Relaxed crystal structures

BaSrTe4 (I422), relaxed in r2SCAN+rVV10:
{"group": "I422", "cell": {"a": 7.124, "c": 8.666}, "sites": [["Sr", "2a", 0, 0, 0], ["Ba", "2b", 0, 0, 0.5], ["Te", "8j", 0.1384, 0.6384, 0.25]]}

RaSrTe4 (I422), relaxed in r2SCAN+rVV10:
{"group": "I422", "cell": {"a": 7.195, "c": 8.854}, "sites": [["Sr", "2a", 0, 0, 0], ["Ra", "2b", 0, 0, 0.5], ["Te", "8j", 0.137, 0.637, 0.25]]}

Ra3SrTe4 (Pm-3m), relaxed in r2SCAN+rVV10:
{"group": "Pm-3m", "cell": {"a": 7.102}, "sites": [["Sr", "1a", 0, 0, 0], ["Ra", "3c", 0, 0.5, 0.5], ["Te", "1b", 0.5, 0.5, 0.5], ["Te", "3d", 0.5, 0, 0]]}

SrMgSnTe4 (I222), relaxed in r2SCAN+rVV10:
{"group": "I222", "cell": {"a": 8.432, "b": 8.296, "c": 7.02}, "sites": [["Sr", "2a", 0, 0, 0], ["Mg", "2b", 0.5, 0, 0], ["Sn", "2d", 0, 0.5, 0], ["Te", "8k", 0.1779, 0.688, 0.2464]]}

Na2SrSnTe4 (I-42m), relaxed in r2SCAN+rVV10:
{"group": "I-42m", "cell": {"a": 8.275, "c": 8.244}, "sites": [["Sr", "2a", 0, 0, 0], ["Sn", "2b", 0, 0, 0.5], ["Na", "4d", 0, 0.5, 0.25], ["Te", "8i", 0.3071, 0.3071, 0.1913]]}

SrAg2SnTe4 (I-42m), relaxed in r2SCAN+rVV10:
{"group": "I-42m", "cell": {"a": 7.759, "c": 8.536}, "sites": [["Sr", "2a", 0, 0, 0], ["Sn", "2b", 0, 0, 0.5], ["Ag", "4d", 0, 0.5, 0.25], ["Te", "8i", 0.2923, 0.2923, 0.1806]]}

Ra2SrTe6 (I422), relaxed in r2SCAN+rVV10:
{"group": "I422", "cell": {"a": 7.217, "c": 26.995}, "sites": [["Ra", "2a", 0, 0, 0], ["Ra", "2b", 0, 0, 0.5], ["Sr", "4e", 0, 0, 0.1711], ["Ra", "4e", 0, 0, 0.334], ["Te", "8j", 0.1367, 0.6367, 0.25], ["Te", "16k", 0.1205, 0.3483, 0.0881]]}

BaSrTe4 (I422), relaxed in PBEsol:
{"group": "I422", "cell": {"a": 7.001, "c": 8.669}, "sites": [["Sr", "2a", 0, 0, 0], ["Ba", "2b", 0, 0, 0.5], ["Te", "8j", 0.1414, 0.6414, 0.25]]}
